Relaxed structures from a DFT study of an adatom of H on free-standing monolayer 1T-SnS2

They can include metastable forms and reference structures, such as a clean host or a free molecule. Learned potentials proposed many of the starting structures, and made any amorphous part.

A slab (HS72Sn36, charge +2, net moment 1 μB), relaxed in r2SCAN+rVV10:
109
Lattice="21.931 0 0 -10.9655 18.9928 0 0 0 19" pbc="T T F"
S 16.395 1.087 7.343
S -3.661 10.548 7.347
S 0.011 10.546 7.348
S -1.827 13.726 7.346
S 1.885 1.087 7.355
S 5.501 1.071 7.401
S 9.137 1.074 7.409
S 12.775 1.07 7.391
S 0.007 4.206 7.388
S 3.678 4.23 7.403
S 7.317 4.226 7.433
S 10.959 4.226 7.427
S 14.599 4.231 7.391
S 18.276 4.206 7.381
S -1.824 7.377 7.358
S 1.847 7.376 7.379
S 5.499 7.379 7.418
S 9.138 7.381 7.433
S 12.777 7.38 7.409
S 16.434 7.378 7.37
S 3.675 10.542 7.38
S 7.315 10.529 7.405
S 10.962 10.53 7.402
S 14.604 10.545 7.375
S -5.491 13.723 7.36
S 1.839 13.721 7.358
S 5.501 13.721 7.389
S 9.14 13.653 7.356
S 12.778 13.723 7.391
S -7.321 16.894 7.39
S -3.656 16.903 7.375
S 0.001 16.902 7.371
S 3.67 16.892 7.382
S 20.107 1.009 7.451
S 7.355 16.905 7.452
S 10.928 16.905 7.456
Sn 0.126 0.072 8.817
Sn 18.151 0.074 8.807
Sn 16.423 3.2 8.849
Sn -3.655 6.343 8.823
Sn 0.003 6.343 8.831
Sn -5.477 9.5 8.826
Sn -1.826 9.504 8.81
Sn 1.825 9.499 8.833
Sn -7.299 12.656 8.831
Sn -3.648 12.659 8.811
Sn -0.005 12.659 8.808
Sn 3.647 12.656 8.832
Sn 9.141 15.684 8.817
Sn -5.47 15.823 8.831
Sn -1.827 15.823 8.826
Sn 1.819 15.823 8.824
Sn 3.7 0.007 8.862
Sn 7.326 0.003 8.874
Sn 10.952 0.003 8.868
Sn 14.579 0.007 8.851
Sn -1.826 3.181 8.859
Sn 1.856 3.2 8.863
Sn 5.502 3.176 8.901
Sn 9.139 3.171 8.906
Sn 12.777 3.176 8.889
Sn 3.666 6.343 8.88
Sn 7.316 6.329 8.91
Sn 10.963 6.329 8.906
Sn 14.613 6.344 8.866
Sn 5.479 9.483 8.881
Sn 9.139 9.477 8.903
Sn 12.8 9.484 8.874
Sn 7.296 12.623 8.864
Sn 10.983 12.622 8.863
Sn -9.123 15.82 8.866
Sn 5.471 15.821 8.861
S 0.016 2.111 10.322
S 3.653 2.109 10.334
S 14.626 2.109 10.321
S 18.259 2.111 10.315
S -1.828 5.282 10.314
S 1.817 5.288 10.331
S 16.46 5.287 10.32
S -3.645 8.445 10.293
S -0.009 8.446 10.297
S 3.635 8.454 10.337
S 14.644 8.451 10.328
S -5.472 11.612 10.295
S -1.826 11.607 10.279
S 1.82 11.614 10.298
S 5.468 11.612 10.332
S 9.14 11.611 10.336
S 12.811 11.61 10.329
S -7.303 14.769 10.319
S -3.653 14.762 10.295
S 0.003 14.763 10.293
S 3.651 14.772 10.315
S 7.319 14.761 10.323
S 10.959 14.759 10.325
S -5.475 17.923 10.329
S -1.824 17.915 10.328
S 1.825 17.924 10.321
S 9.139 17.94 10.306
S -9.128 17.952 10.324
S 5.475 17.955 10.315
S 7.313 2.098 10.362
S 10.97 2.098 10.355
S 5.473 5.281 10.366
S 9.141 5.276 10.376
S 12.808 5.281 10.355
S 7.302 8.448 10.366
S 10.979 8.448 10.362
H 9.149 17.944 11.657

A slab (HS72Sn36, charge +1), relaxed in r2SCAN+rVV10:
109
Lattice="21.931 0 0 -10.9655 18.9928 0 0 0 19" pbc="T T F"
S 1.879 1.086 7.349
S 16.396 1.086 7.346
S 9.137 13.656 7.346
S 5.498 1.057 7.38
S 9.138 1.054 7.382
S 12.778 1.057 7.377
S -0.001 4.213 7.401
S 3.666 4.233 7.38
S 7.315 4.222 7.377
S 10.963 4.222 7.376
S 14.613 4.233 7.38
S 18.28 4.212 7.402
S -1.827 7.384 7.407
S 1.825 7.386 7.399
S 5.482 7.386 7.383
S 9.139 7.38 7.376
S 12.796 7.386 7.384
S 16.452 7.386 7.4
S 7.305 10.536 7.378
S 10.972 10.536 7.378
S -3.655 10.552 7.408
S -0.001 10.552 7.408
S 3.653 10.552 7.397
S 14.624 10.551 7.398
S -5.486 13.719 7.405
S -1.828 13.716 7.408
S 1.83 13.718 7.405
S 5.489 13.72 7.398
S 12.788 13.719 7.398
S -7.316 16.886 7.399
S -3.655 16.879 7.398
S 0.002 16.879 7.397
S 3.664 16.885 7.398
S 20.105 1.009 7.459
S 7.352 16.904 7.455
S 10.932 16.902 7.455
Sn 14.575 0.006 8.846
Sn 0.129 0.071 8.816
Sn 18.147 0.073 8.811
Sn 1.856 3.201 8.849
Sn 5.497 3.173 8.845
Sn 9.139 3.167 8.846
Sn 12.78 3.173 8.843
Sn 7.313 6.329 8.846
Sn 10.965 6.329 8.846
Sn 9.139 9.479 8.843
Sn 7.294 12.619 8.847
Sn 10.982 12.62 8.848
Sn 9.139 15.68 8.81
Sn 3.7 0.005 8.851
Sn 7.322 0 8.855
Sn 10.954 0.001 8.854
Sn -1.825 3.18 8.876
Sn 16.423 3.201 8.851
Sn -3.656 6.34 8.869
Sn 0.002 6.34 8.871
Sn 3.662 6.34 8.856
Sn 14.615 6.34 8.858
Sn -5.48 9.497 8.871
Sn -1.828 9.5 8.877
Sn 1.825 9.497 8.87
Sn 5.478 9.485 8.855
Sn 12.799 9.486 8.857
Sn -7.303 12.654 8.867
Sn -3.653 12.66 8.875
Sn -0.003 12.66 8.876
Sn 3.647 12.654 8.867
Sn -9.122 15.817 8.868
Sn -5.473 15.824 8.868
Sn -1.827 15.824 8.869
Sn 1.819 15.823 8.866
Sn 5.468 15.817 8.87
S 0.02 2.108 10.323
S 3.66 2.112 10.309
S 7.313 2.111 10.316
S 10.967 2.111 10.315
S 14.618 2.111 10.307
S 18.255 2.107 10.32
S -1.827 5.271 10.34
S 1.834 5.28 10.33
S 5.486 5.276 10.316
S 9.139 5.275 10.313
S 12.792 5.274 10.317
S 16.444 5.28 10.33
S -3.655 8.439 10.34
S 0 8.44 10.341
S 3.657 8.441 10.33
S 7.312 8.439 10.315
S 10.965 8.438 10.316
S 14.62 8.441 10.331
S -5.485 11.608 10.339
S -1.828 11.607 10.344
S 1.829 11.607 10.339
S 5.481 11.6 10.327
S 9.139 11.6 10.307
S 12.794 11.6 10.328
S -7.316 14.774 10.336
S -3.657 14.773 10.339
S 0.002 14.773 10.339
S 3.659 14.773 10.336
S 7.323 14.756 10.318
S 10.953 14.755 10.317
S -5.475 17.939 10.329
S -1.826 17.939 10.329
S 1.823 17.939 10.326
S 9.141 17.936 10.305
S -9.128 17.954 10.32
S 5.477 17.953 10.317
H 9.163 17.923 11.654

A slab (HS72Sn36, charge +1), relaxed in r2SCAN+rVV10:
109
Lattice="21.931 0 0 -10.9655 18.9928 0 0 0 19" pbc="T T F"
H 20.944 0.566 7.671
S 19.777 1.24 7.76
S 12.767 1.058 8.136
S 16.39 1.056 8.074
S 0.028 4.211 8.118
S 14.587 4.241 8.107
S 18.245 4.276 8.072
S -1.825 7.396 8.133
S 1.835 7.381 8.15
S 16.432 7.411 8.134
S 3.651 16.878 8.139
S 7.334 16.866 8.125
S 5.467 1.043 8.208
S 9.123 1.055 8.173
S 3.655 4.195 8.172
S 7.301 4.216 8.173
S 10.947 4.227 8.151
S 5.482 7.381 8.162
S 9.131 7.391 8.162
S 12.779 7.401 8.151
S -3.657 10.561 8.163
S 0.005 10.554 8.157
S 3.66 10.551 8.158
S 7.315 10.557 8.163
S 10.966 10.565 8.173
S 14.614 10.568 8.171
S -5.485 13.729 8.203
S -1.829 13.72 8.177
S 1.83 13.715 8.159
S 5.493 13.716 8.154
S 9.161 13.732 8.175
S 12.796 13.74 8.209
S -3.665 16.881 8.203
S -0.007 16.882 8.165
S 1.764 0.979 8.304
S -7.32 16.889 8.269
S 10.998 16.979 8.306
Sn -1.849 3.231 9.499
Sn 16.415 3.187 9.532
Sn 7.241 18.979 9.512
Sn 10.963 0.001 9.628
Sn 14.59 0.004 9.59
Sn 1.836 3.174 9.638
Sn 9.137 3.171 9.636
Sn 12.779 3.173 9.601
Sn 3.657 6.334 9.626
Sn 7.31 6.335 9.632
Sn 10.959 6.336 9.623
Sn 14.609 6.342 9.6
Sn -3.672 6.357 9.585
Sn -0.001 6.351 9.6
Sn -5.484 9.5 9.625
Sn -1.825 9.502 9.617
Sn 1.83 9.501 9.623
Sn 5.483 9.498 9.628
Sn 9.136 9.496 9.633
Sn 12.79 9.496 9.635
Sn -3.644 12.656 9.648
Sn 0.005 12.66 9.632
Sn 3.654 12.659 9.625
Sn 7.31 12.66 9.629
Sn -1.816 15.823 9.649
Sn 1.824 15.824 9.621
Sn 5.466 15.819 9.608
Sn 9.136 15.817 9.641
Sn 7.335 -0.002 9.663
Sn 5.493 3.172 9.654
Sn -7.296 12.644 9.663
Sn 10.966 12.652 9.656
Sn -9.096 15.773 9.729
Sn -5.454 15.812 9.696
Sn -7.241 18.986 9.727
Sn -10.765 18.879 10.008
S 18.297 2.102 10.93
S 14.636 2.119 11.041
S -1.834 5.26 11.035
S 16.45 5.261 11.039
S 5.491 17.954 11.043
S -0.094 2.133 11.058
S 3.64 2.117 11.137
S 7.313 2.114 11.117
S 10.973 2.115 11.089
S 1.806 5.272 11.085
S 5.472 5.281 11.103
S 9.136 5.281 11.097
S 12.797 5.276 11.073
S -3.652 8.431 11.078
S -0.002 8.435 11.082
S 3.649 8.439 11.091
S 7.305 8.445 11.097
S 10.962 8.443 11.097
S 14.622 8.435 11.087
S -5.469 11.59 11.115
S -1.817 11.597 11.101
S 1.832 11.605 11.094
S 5.483 11.614 11.093
S 9.13 11.615 11.105
S 12.793 11.604 11.117
S -3.629 14.758 11.135
S 0.015 14.769 11.103
S 3.66 14.778 11.087
S 7.305 14.793 11.09
S 10.954 14.783 11.14
S -1.806 17.937 11.116
S 1.839 17.942 11.082
S 9.074 18.007 11.063
S -7.279 14.736 11.169
S -5.435 17.931 11.168
S -8.998 17.859 11.329

A slab (HS72Sn36, net moment 1 μB), relaxed in r2SCAN+rVV10:
109
Lattice="21.931 0 0 -10.9655 18.9928 0 0 0 19" pbc="T T F"
S 19.978 1.128 7.735
S 1.93 1.037 7.906
S 5.486 1.054 7.92
S 9.147 1.059 7.897
S 12.781 1.059 7.889
S 16.422 1.063 7.861
S 0.005 4.22 7.871
S 3.658 4.202 7.907
S 7.311 4.221 7.903
S 10.961 4.22 7.896
S 14.606 4.229 7.881
S 18.256 4.239 7.859
S -1.821 7.392 7.881
S 1.828 7.387 7.89
S 5.489 7.387 7.902
S 9.133 7.389 7.901
S 12.791 7.391 7.895
S 16.438 7.395 7.885
S 0.006 10.547 7.89
S 3.661 10.55 7.897
S 7.313 10.548 7.904
S 14.621 10.542 7.894
S -3.654 10.552 7.89
S 10.964 10.551 7.903
S -5.474 13.728 7.91
S -1.828 13.718 7.896
S 1.836 13.716 7.893
S 5.482 13.717 7.895
S 9.154 13.724 7.911
S 12.794 13.715 7.92
S 11.032 16.802 7.906
S -3.659 16.87 7.911
S 0.001 16.882 7.894
S 3.654 16.874 7.886
S 7.312 16.878 7.874
S -7.331 16.894 8.008
Sn 21.776 0.089 9.061
Sn 18.228 0 9.315
Sn -1.852 3.207 9.312
Sn 16.432 3.175 9.334
Sn -3.663 6.344 9.347
Sn 0.001 6.338 9.346
Sn 3.718 0.027 9.429
Sn 7.338 -0.001 9.372
Sn 10.971 0 9.362
Sn 14.606 0.001 9.351
Sn 1.825 3.174 9.366
Sn 5.497 3.176 9.379
Sn 9.143 3.168 9.368
Sn 12.789 3.169 9.359
Sn 3.656 6.332 9.367
Sn 7.312 6.334 9.37
Sn 10.964 6.332 9.366
Sn 14.616 6.334 9.357
Sn -5.48 9.493 9.357
Sn -1.823 9.496 9.353
Sn 1.831 9.496 9.359
Sn 5.484 9.496 9.368
Sn 9.136 9.494 9.371
Sn 12.793 9.491 9.367
Sn -7.296 12.639 9.37
Sn 10.964 12.644 9.38
Sn -3.645 12.655 9.362
Sn 0.006 12.659 9.359
Sn 3.657 12.66 9.363
Sn 7.31 12.661 9.372
Sn -5.457 15.813 9.406
Sn -1.816 15.823 9.364
Sn 1.83 15.825 9.358
Sn 5.477 15.824 9.351
Sn 9.129 15.826 9.369
Sn 12.801 15.759 9.429
S -0.029 2.102 10.754
S 7.319 2.118 10.84
S 10.97 2.11 10.83
S 14.624 2.12 10.816
S 18.281 2.109 10.772
S -1.829 5.268 10.806
S 1.81 5.269 10.828
S 5.488 5.274 10.841
S 9.135 5.275 10.835
S 12.797 5.275 10.827
S 16.443 5.271 10.814
S -3.652 8.444 10.822
S 0 8.437 10.821
S 3.653 8.445 10.832
S 7.308 8.442 10.837
S 10.965 8.444 10.835
S 14.625 8.439 10.827
S -5.468 11.59 10.832
S -1.824 11.598 10.826
S 1.833 11.603 10.828
S 5.479 11.605 10.835
S 9.143 11.603 10.844
S 12.792 11.596 10.84
S -3.631 14.757 10.847
S 0.009 14.772 10.829
S 3.659 14.774 10.826
S 7.309 14.791 10.832
S -1.806 17.933 10.835
S 1.827 17.935 10.827
S 5.489 17.944 10.811
S 9.133 17.969 10.756
S 3.653 2.121 10.86
S -7.281 14.734 10.87
S 10.956 14.769 10.861
S -5.434 17.931 10.872
S -8.796 17.742 11.181
H -9.963 18.421 11.265

A slab (HS72Sn36, net moment 1 μB), relaxed in r2SCAN+rVV10:
109
Lattice="21.931 0 0 -10.9655 18.9928 0 0 0 19" pbc="T T F"
S 16.371 1.101 7.538
S 1.856 1.055 7.631
S 5.505 1.055 7.626
S 9.141 1.053 7.625
S 12.784 1.055 7.614
S 20.195 1.052 7.636
S 0.01 4.209 7.638
S 3.667 4.219 7.632
S 7.319 4.217 7.629
S 10.967 4.221 7.623
S 14.618 4.231 7.614
S 18.287 4.222 7.616
S -1.819 7.386 7.627
S 1.84 7.384 7.632
S 5.49 7.383 7.631
S 9.147 7.382 7.629
S 12.797 7.386 7.626
S 16.461 7.389 7.624
S -3.644 10.547 7.631
S 0.011 10.546 7.63
S 3.665 10.543 7.631
S 7.319 10.543 7.631
S 10.978 10.534 7.626
S 14.631 10.547 7.631
S -5.473 13.713 7.635
S -1.817 13.711 7.631
S 1.833 13.711 7.626
S 5.499 13.716 7.637
S 9.153 13.694 7.63
S 12.811 13.714 7.637
S 7.361 16.807 7.636
S -7.297 16.87 7.637
S -3.645 16.877 7.63
S 0.005 16.872 7.623
S 3.661 16.875 7.615
S 10.974 16.879 7.679
Sn 18.151 0.074 8.927
Sn 0.064 0.018 9.105
Sn 3.692 0.001 9.095
Sn -1.821 3.166 9.103
Sn 1.847 3.172 9.104
Sn 5.497 3.166 9.098
Sn 9.146 3.163 9.096
Sn 12.793 3.167 9.084
Sn 16.443 3.198 9.077
Sn -3.644 6.332 9.087
Sn 0.01 6.328 9.098
Sn 3.666 6.33 9.099
Sn 7.319 6.327 9.098
Sn 10.972 6.327 9.095
Sn 14.624 6.338 9.09
Sn -5.47 9.492 9.095
Sn -1.816 9.492 9.096
Sn 1.837 9.492 9.097
Sn 5.49 9.489 9.098
Sn 9.146 9.486 9.097
Sn 12.805 9.488 9.096
Sn 7.315 12.643 9.103
Sn 10.984 12.632 9.094
Sn -7.294 12.651 9.1
Sn -3.642 12.656 9.099
Sn 0.011 12.656 9.096
Sn 3.664 12.656 9.097
Sn -9.109 15.812 9.11
Sn -5.464 15.82 9.1
Sn -1.816 15.821 9.095
Sn 1.834 15.819 9.086
Sn 5.486 15.823 9.102
Sn 9.156 15.764 9.105
Sn -3.641 18.989 9.096
Sn -0.003 18.988 9.09
Sn 3.626 18.983 9.077
S 14.629 2.107 10.533
S 18.26 2.145 10.536
S 5.447 17.936 10.535
S 0.02 2.108 10.574
S 3.674 2.113 10.566
S 7.322 2.107 10.562
S 10.973 2.111 10.556
S -1.824 5.271 10.562
S 1.845 5.273 10.569
S 5.492 5.272 10.564
S 9.148 5.271 10.562
S 12.797 5.27 10.556
S 16.451 5.281 10.554
S -3.644 8.436 10.561
S 0.011 8.44 10.563
S 3.664 8.438 10.565
S 7.319 8.437 10.564
S 10.975 8.435 10.562
S 14.629 8.442 10.563
S -5.472 11.598 10.566
S -1.814 11.6 10.564
S 1.836 11.6 10.563
S 5.495 11.595 10.568
S 9.146 11.591 10.565
S 12.808 11.593 10.565
S 10.993 14.745 10.578
S -7.29 14.761 10.573
S -3.641 14.769 10.566
S 0.012 14.768 10.56
S 3.662 14.773 10.561
S 7.323 14.757 10.574
S -9.099 17.93 10.578
S -5.462 17.934 10.566
S -1.823 17.932 10.563
S 1.826 17.934 10.554
S 9.266 17.864 10.73
H 10.258 17.289 11.462

A slab (HS72Sn36, net moment 1 μB), relaxed in r2SCAN+rVV10:
109
Lattice="21.931 0 0 -10.9655 18.9928 0 0 0 19" pbc="T T F"
S 9.139 13.649 7.349
S 5.502 1.046 7.396
S 12.774 1.046 7.391
S 1.887 1.088 7.359
S 9.137 1.053 7.403
S 16.391 1.088 7.351
S 0.012 4.223 7.413
S 3.658 4.239 7.395
S 7.323 4.226 7.396
S 10.953 4.226 7.393
S 14.619 4.241 7.391
S 18.267 4.224 7.41
S -1.827 7.387 7.425
S 1.825 7.379 7.416
S 5.482 7.383 7.4
S 9.138 7.37 7.392
S 12.795 7.385 7.4
S 16.453 7.38 7.415
S 7.294 10.537 7.387
S 10.983 10.537 7.389
S -3.644 10.557 7.43
S -0.011 10.556 7.428
S 3.658 10.555 7.412
S 14.618 10.557 7.415
S -5.481 13.716 7.426
S -1.828 13.704 7.429
S 1.825 13.715 7.421
S 5.484 13.705 7.403
S 12.793 13.706 7.41
S -7.301 16.889 7.414
S -3.662 16.882 7.418
S 0.006 16.881 7.414
S 3.647 16.888 7.405
S 20.106 1 7.455
S 7.363 16.91 7.454
S 10.917 16.91 7.458
Sn 0.128 0.074 8.818
Sn 18.148 0.075 8.811
Sn 9.139 15.674 8.812
Sn 3.701 0.005 8.866
Sn 7.323 0 8.877
Sn 10.954 0 8.873
Sn 14.576 0.004 8.858
Sn -1.826 3.18 8.885
Sn 1.856 3.201 8.865
Sn 5.498 3.173 8.865
Sn 9.139 3.166 8.868
Sn 12.78 3.172 8.861
Sn 16.422 3.201 8.859
Sn -3.655 6.338 8.885
Sn 0.002 6.339 8.886
Sn 3.663 6.34 8.875
Sn 7.313 6.329 8.867
Sn 10.964 6.329 8.865
Sn 14.615 6.34 8.873
Sn -5.48 9.497 8.889
Sn -1.827 9.498 8.899
Sn 1.827 9.497 8.888
Sn 5.478 9.484 8.869
Sn 9.139 9.479 8.858
Sn 12.799 9.484 8.871
Sn 7.292 12.618 8.854
Sn 10.984 12.618 8.857
Sn -7.303 12.656 8.885
Sn -3.652 12.659 8.9
Sn -0.002 12.659 8.897
Sn 3.649 12.656 8.88
Sn -9.125 15.82 8.886
Sn -5.475 15.823 8.887
Sn -1.827 15.824 8.89
Sn 1.821 15.823 8.88
Sn 5.471 15.819 8.877
S 0.037 2.1 10.335
S 3.654 2.109 10.328
S 7.323 2.108 10.339
S 10.958 2.107 10.336
S 14.626 2.107 10.321
S 18.24 2.099 10.331
S 1.835 5.279 10.347
S 5.488 5.285 10.338
S 9.14 5.275 10.333
S 12.79 5.284 10.335
S 16.442 5.278 10.344
S 3.669 8.436 10.349
S 7.305 8.434 10.333
S 10.972 8.433 10.334
S 14.61 8.434 10.349
S 5.484 11.599 10.339
S 9.138 11.61 10.318
S 12.792 11.598 10.343
S 7.338 14.744 10.326
S 10.937 14.743 10.331
S 3.652 14.768 10.35
S -5.475 17.94 10.349
S 1.824 17.939 10.342
S 9.14 17.939 10.304
S -9.129 17.973 10.335
S 5.476 17.972 10.327
S -1.827 5.282 10.356
S -3.649 8.433 10.361
S -0.004 8.434 10.361
S -5.486 11.614 10.362
S -1.826 11.606 10.368
S 1.833 11.615 10.358
S -7.304 14.767 10.358
S -3.663 14.77 10.362
S 0.012 14.77 10.359
S -1.825 17.949 10.351
H 9.141 17.956 11.651

A slab (HS72Sn36, charge +1), relaxed in HSE06:
109
Lattice="21.9573 0 0 -10.9787 19.0156 0 0 0 19" pbc="T T F"
S 1.881 1.085 7.362
S 5.505 1.06 7.391
S 9.149 1.057 7.394
S 12.792 1.06 7.39
S 16.414 1.087 7.356
S -0.002 4.215 7.41
S 3.671 4.237 7.391
S 7.323 4.228 7.392
S 10.975 4.228 7.392
S 14.628 4.238 7.39
S 18.302 4.215 7.41
S -1.829 7.39 7.407
S 1.83 7.393 7.403
S 5.491 7.394 7.395
S 9.149 7.39 7.392
S 12.808 7.394 7.394
S 16.47 7.393 7.402
S 7.315 10.549 7.39
S 10.985 10.548 7.39
S -3.658 10.564 7.406
S 0.001 10.564 7.406
S 3.661 10.565 7.403
S 14.639 10.565 7.402
S -5.492 13.735 7.407
S -1.828 13.733 7.406
S 1.835 13.736 7.407
S 5.498 13.741 7.409
S 9.15 13.673 7.358
S 12.803 13.74 7.409
S -7.327 16.905 7.41
S -3.66 16.902 7.402
S 0.003 16.902 7.402
S 3.671 16.906 7.409
S 20.128 1.009 7.476
S 7.362 16.927 7.475
S 10.941 16.925 7.474
Sn 3.707 0.006 8.846
Sn 7.332 0.001 8.85
Sn 10.966 0.001 8.849
Sn 14.591 0.007 8.844
Sn 0.13 0.072 8.817
Sn 18.164 0.078 8.809
Sn 1.859 3.205 8.846
Sn 5.505 3.177 8.845
Sn 9.149 3.171 8.848
Sn 12.794 3.178 8.843
Sn 16.439 3.207 8.844
Sn 3.667 6.348 8.85
Sn 7.322 6.337 8.848
Sn 10.977 6.337 8.847
Sn 14.632 6.349 8.849
Sn 5.485 9.496 8.849
Sn 9.15 9.49 8.844
Sn 12.815 9.496 8.849
Sn 7.303 12.633 8.845
Sn 10.998 12.632 8.844
Sn 9.152 15.695 8.812
Sn -1.829 3.187 8.871
Sn -3.66 6.348 8.856
Sn 0.003 6.348 8.856
Sn -5.486 9.509 8.854
Sn -1.828 9.511 8.858
Sn 1.829 9.509 8.854
Sn -7.31 12.67 8.855
Sn -3.655 12.675 8.858
Sn -0.002 12.675 8.858
Sn 3.653 12.67 8.856
Sn -9.131 15.836 8.87
Sn -5.478 15.842 8.856
Sn -1.829 15.843 8.854
Sn 1.821 15.842 8.856
Sn 5.475 15.837 8.87
S 0.022 2.112 10.304
S 3.665 2.115 10.291
S 7.321 2.113 10.299
S 10.978 2.113 10.298
S 14.634 2.115 10.289
S 18.275 2.112 10.301
S -1.829 5.281 10.314
S 1.834 5.288 10.306
S 5.491 5.282 10.299
S 9.15 5.282 10.298
S 12.808 5.282 10.298
S 16.465 5.288 10.305
S 10.98 8.45 10.299
S -3.658 8.451 10.308
S 0.001 8.451 10.309
S 3.66 8.452 10.305
S 7.32 8.45 10.299
S 14.64 8.452 10.305
S -5.488 11.62 10.308
S -1.828 11.62 10.31
S 1.831 11.621 10.308
S 5.487 11.614 10.305
S 9.15 11.615 10.289
S 12.813 11.613 10.305
S -7.318 14.789 10.313
S -3.658 14.789 10.308
S 0.001 14.789 10.308
S 3.662 14.791 10.313
S 7.332 14.772 10.302
S 10.969 14.77 10.302
S -9.136 17.976 10.304
S -5.481 17.958 10.306
S -1.829 17.958 10.304
S 1.823 17.959 10.305
S 5.48 17.979 10.301
S 9.152 17.958 10.298
H 9.178 17.955 11.644

A slab (HS72Sn36, charge +1), relaxed in HSE06:
109
Lattice="21.9573 0 0 -10.9787 19.0156 0 0 0 19" pbc="T T F"
H 20.95 0.582 7.675
S 19.785 1.254 7.768
S 16.403 1.058 8.091
S 0.025 4.212 8.139
S 14.604 4.246 8.126
S 18.264 4.281 8.091
S 7.343 16.887 8.138
S 5.474 1.042 8.224
S 9.134 1.055 8.186
S 12.78 1.059 8.152
S 3.657 4.197 8.19
S 7.308 4.219 8.187
S 10.96 4.231 8.167
S -1.827 7.401 8.154
S 1.835 7.386 8.168
S 5.487 7.388 8.176
S 9.142 7.399 8.175
S 12.795 7.408 8.167
S 16.451 7.418 8.153
S -3.661 10.57 8.178
S 0.005 10.563 8.172
S 3.664 10.561 8.172
S 7.324 10.569 8.176
S 10.979 10.577 8.187
S 14.632 10.578 8.187
S -5.491 13.743 8.216
S -1.831 13.734 8.189
S 1.833 13.73 8.172
S 5.5 13.733 8.167
S 9.173 13.75 8.189
S 12.813 13.754 8.223
S -3.669 16.899 8.216
S -0.006 16.901 8.178
S 3.656 16.898 8.153
S 1.766 0.974 8.328
S -7.329 16.908 8.287
S 11.018 16.999 8.328
Sn -1.855 3.237 9.505
Sn 16.432 3.19 9.537
Sn 7.248 19.004 9.504
Sn 10.976 0 9.625
Sn 14.607 0.003 9.59
Sn 1.837 3.173 9.641
Sn 9.148 3.174 9.634
Sn 12.793 3.176 9.604
Sn 3.661 6.34 9.626
Sn 7.318 6.341 9.629
Sn 10.971 6.343 9.622
Sn 14.625 6.349 9.604
Sn -0.001 6.356 9.606
Sn 18.279 6.364 9.591
Sn -5.491 9.51 9.626
Sn -1.827 9.512 9.618
Sn 1.832 9.51 9.623
Sn 5.489 9.508 9.625
Sn 9.146 9.507 9.629
Sn 12.804 9.506 9.634
Sn -3.648 12.669 9.645
Sn 0.006 12.674 9.629
Sn 3.659 12.673 9.623
Sn 7.319 12.675 9.626
Sn -1.817 15.84 9.644
Sn 1.827 15.842 9.618
Sn 5.473 15.838 9.605
Sn 9.149 15.838 9.641
Sn 5.499 3.174 9.654
Sn -7.304 12.657 9.661
Sn 10.98 12.666 9.654
Sn -9.105 15.788 9.731
Sn -5.459 15.828 9.693
Sn -7.247 19.007 9.731
Sn -3.634 19.012 9.661
Sn -10.77 18.895 10.024
S 18.317 2.101 10.916
S -0.095 2.131 11.044
S 14.651 2.12 11.028
S -1.838 5.266 11.025
S 16.468 5.267 11.028
S 5.499 17.974 11.024
S 9.085 18.032 11.044
S 3.646 2.117 11.124
S 7.321 2.115 11.1
S 10.984 2.115 11.073
S 1.809 5.275 11.071
S 5.478 5.285 11.086
S 9.145 5.286 11.08
S 12.809 5.282 11.059
S -3.657 8.441 11.066
S -0.001 8.445 11.069
S 3.654 8.448 11.074
S 14.638 8.446 11.073
S 7.313 8.455 11.078
S 10.973 8.453 11.08
S -5.475 11.603 11.098
S -1.819 11.61 11.084
S 1.835 11.618 11.077
S 5.49 11.627 11.074
S 9.14 11.628 11.086
S 12.808 11.617 11.1
S -3.632 14.774 11.116
S 0.015 14.785 11.084
S 3.665 14.794 11.068
S 7.315 14.812 11.071
S 10.968 14.8 11.123
S -1.807 17.956 11.098
S 1.84 17.961 11.065
S -7.285 14.75 11.153
S -5.438 17.949 11.153
S -9.002 17.874 11.325
